Relaxed crystal structures

Mn2Fe3 (C2/c), relaxed in r2SCAN:
{"group": "C2/c", "cell": {"a": 9.131, "b": 4.805, "c": 6.607, "beta": 113.64}, "sites": [["Mn", "8f", 0.1019, 0.1466, 0.4534], ["Fe", "4e", 0, 0.6301, 0.25], ["Fe", "8f", 0.1953, 0.3584, 0.1444]]}

Mn2Fe3O2 (I4/mmm), relaxed in r2SCAN:
{"group": "I4/mmm", "cell": {"a": 3.079, "c": 16.778}, "sites": [["Fe", "2a", 0, 0, 0], ["Fe", "4e", 0, 0, 0.4272], ["O", "4e", 0, 0, 0.3095], ["Mn", "4e", 0, 0, 0.1773]]}

Mn2Fe5OF2 (P2/m), relaxed in r2SCAN:
{"group": "P2/m", "cell": {"a": 5.63, "b": 3.027, "c": 15.544, "beta": 96.37}, "sites": [["O", "1a", 0, 0, 0], ["O", "1e", 0.5, 0.5, 0], ["Mn", "2m", 0.6864, 0, 0.0807], ["Mn", "2n", 0.187, 0.5, 0.0819], ["F", "2m", 0.3852, 0, 0.1528], ["F", "2n", 0.8831, 0.5, 0.1494], ["Fe", "2m", 0.4462, 0, 0.3219], ["Fe", "2m", 0.9467, 0, 0.3249], ["Fe", "2n", 0.2232, 0.5, 0.4077], ["Fe", "2n", 0.7205, 0.5, 0.4078], ["Fe", "1c", 0, 0, 0.5], ["Fe", "1g", 0.5, 0, 0.5]]}

MnFeSi (P-62m), relaxed in r2SCAN:
{"group": "P-62m", "cell": {"a": 6.389, "c": 3.075}, "sites": [["Fe", "3f", 0.2682, 0, 0], ["Mn", "3g", 0.6093, 0, 0.5], ["Si", "2c", "1/3", "2/3", 0], ["Si", "1b", 0, 0, 0.5]]}

Mn3Fe3SiBP (P-6), relaxed in r2SCAN:
{"group": "P-6", "cell": {"a": 6.121, "c": 3.062}, "sites": [["Fe", "3j", 0.2451, 0.0003, 0], ["Mn", "3k", 0.6135, -0.0095, 0.5], ["P", "1c", "1/3", "2/3", 0], ["Si", "1e", "2/3", "1/3", 0], ["B", "1b", 0, 0, 0.5]]}
